Relaxed structures: Fm-3m AgCl(110) on P21/c LaTaO4(100)

2 cells of AgCl(110) on 1 of LaTaO4(100), with [001] along [010]; the film is strained by +1.1% and +0.2% in the plane and −0.7% along its normal. The learned potential PET-MAD placed the film on the substrate, for up to three pairs of terminations. DFT then relaxed up to 6 Å on each side of the interface, with the rest of the substrate held and the rest of the film rigid, and the same atoms of each slab alone.

The interface (24 Ag, 24 Cl, 12 La, 48 O and 12 Ta atoms), relaxed in r2SCAN+rVV10:
120
Lattice="5.5612 0 0 0 7.7989 0 0 0 57.6" pbc="T T F"
O 0.044 1.826 6.787
O 2.738 5.723 6.787
O 2.841 1.549 7.103
O 5.502 5.449 7.102
La 4.105 3.585 7.399
La 4.237 7.484 7.406
Ta 1.314 1.712 8.214
Ta 1.468 5.61 8.215
O 1.811 3.674 8.308
O 0.972 7.573 8.305
O 5.115 2.254 9.235
O 3.227 6.155 9.237
O 2.341 1.475 9.946
O 0.441 5.376 9.947
O 4.637 0.027 10.837
O 3.706 3.927 10.838
Ta 4.073 1.917 10.855
Ta 4.27 5.817 10.857
O 5.506 2.197 12.117
O 2.836 6.096 12.117
La 1.271 0.104 12.166
La 1.509 4.004 12.166
O 2.873 1.884 12.459
O 5.469 5.783 12.459
O 0.092 0.253 14.21
O 2.689 4.153 14.21
La 4.052 2.033 14.502
La 4.29 5.932 14.502
O 0.056 3.839 14.551
O 2.725 7.739 14.551
Ta 1.301 0.177 15.814
O 1.86 2.111 15.82
Ta 1.479 4.077 15.814
O 0.921 6.011 15.82
O 5.09 0.714 16.664
O 3.252 4.613 16.664
O 0.471 3.814 17.471
O 2.31 7.713 17.471
Ta 4.082 0.451 18.32
O 3.702 2.416 18.315
Ta 4.26 4.35 18.32
O 4.64 6.316 18.315
O 5.506 0.688 19.583
La 1.509 2.494 19.632
O 2.836 4.587 19.583
La 1.271 6.394 19.632
O 2.873 0.375 19.925
O 5.469 4.274 19.925
O 2.689 2.643 21.676
O 0.092 6.543 21.676
La 4.052 0.524 21.969
O 0.056 2.33 22.018
La 4.29 4.423 21.969
O 2.725 6.23 22.018
O 1.852 0.601 23.298
Ta 1.486 2.584 23.276
O 0.929 4.5 23.299
Ta 1.295 6.484 23.276
O 3.27 3.074 24.118
O 5.073 6.974 24.119
O 0.491 2.307 24.947
O 2.291 6.206 24.947
O 3.707 0.885 25.783
Ta 4.25 2.825 25.826
O 4.636 4.785 25.782
Ta 4.093 6.724 25.826
La 1.522 0.974 26.918
O 2.733 3.074 26.931
La 1.26 4.873 26.917
O 0.049 6.973 26.932
O 5.427 2.711 27.407
O 2.917 6.611 27.407
Ag 4.527 2.328 29.448
Ag 3.826 6.225 29.446
Cl 1.9 1.554 29.7
Cl 0.893 5.45 29.701
Cl 4.572 0.173 31.337
Cl 3.785 4.073 31.338
Ag 1.877 7.387 31.45
Ag 0.916 3.487 31.455
Ag 4.341 2.019 33.242
Ag 4.03 5.919 33.243
Cl 1.564 1.802 33.346
Cl 1.245 5.702 33.346
Ag 1.408 3.792 35.225
Cl 4.189 3.792 35.225
Ag 1.408 7.691 35.225
Cl 4.189 7.691 35.225
Cl 1.408 1.842 37.156
Ag 4.189 1.842 37.156
Cl 1.408 5.741 37.156
Ag 4.189 5.741 37.156
Ag 1.408 3.792 39.086
Cl 4.189 3.792 39.086
Ag 1.408 7.691 39.086
Cl 4.189 7.691 39.086
Cl 1.408 1.842 41.017
Ag 4.189 1.842 41.017
Cl 1.408 5.741 41.017
Ag 4.189 5.741 41.017
Ag 1.408 3.792 42.948
Cl 4.189 3.792 42.948
Ag 1.408 7.691 42.948
Cl 4.189 7.691 42.948
Cl 1.408 1.842 44.879
Ag 4.189 1.842 44.879
Cl 1.408 5.741 44.879
Ag 4.189 5.741 44.879
Ag 1.389 3.782 46.765
Cl 4.184 3.794 46.849
Ag 1.389 7.681 46.765
Cl 4.184 7.694 46.849
Cl 1.424 1.832 48.694
Cl 1.424 5.731 48.694
Ag 4.205 1.839 48.918
Ag 4.205 5.738 48.918
Ag 1.483 3.777 50.469
Ag 1.483 7.677 50.469
Cl 4.237 3.789 50.79
Cl 4.237 7.689 50.79

The strained slab of Fm-3m AgCl(110) alone (24 Ag and 24 Cl atoms), relaxed in r2SCAN+rVV10:
48
Lattice="5.5612 0 0 0 7.7989 0 0 0 34.56" pbc="T T F"
Cl 1.977 1.811 6.538
Cl 0.861 5.705 6.528
Ag 5.068 1.836 7.094
Ag 3.327 5.727 7.101
Ag 1.425 7.671 8.349
Ag 1.413 3.78 8.358
Cl 4.198 3.783 8.673
Cl 4.212 7.683 8.669
Cl 1.367 1.874 10.482
Cl 1.475 5.774 10.484
Ag 4.12 1.836 10.578
Ag 4.269 5.739 10.581
Ag 1.425 3.806 12.466
Cl 4.206 3.806 12.466
Ag 1.425 7.706 12.466
Cl 4.206 7.706 12.466
Cl 1.425 1.857 14.397
Ag 4.206 1.857 14.397
Cl 1.425 5.756 14.397
Ag 4.206 5.756 14.397
Ag 1.425 3.806 16.328
Cl 4.206 3.806 16.328
Ag 1.425 7.706 16.328
Cl 4.206 7.706 16.328
Cl 1.425 1.857 18.259
Ag 4.206 1.857 18.259
Cl 1.425 5.756 18.259
Ag 4.206 5.756 18.259
Ag 1.425 3.806 20.19
Cl 4.206 3.806 20.19
Ag 1.425 7.706 20.19
Cl 4.206 7.706 20.19
Cl 1.425 1.857 22.121
Ag 4.206 1.857 22.121
Cl 1.425 5.756 22.121
Ag 4.206 5.756 22.121
Ag 1.405 3.796 24.006
Ag 1.405 7.696 24.006
Cl 4.201 3.809 24.09
Cl 4.201 7.709 24.09
Cl 1.441 1.847 25.936
Cl 1.441 5.746 25.936
Ag 4.222 1.853 26.16
Ag 4.222 5.753 26.16
Ag 1.5 3.792 27.71
Ag 1.5 7.692 27.71
Cl 4.254 3.804 28.032
Cl 4.254 7.703 28.032
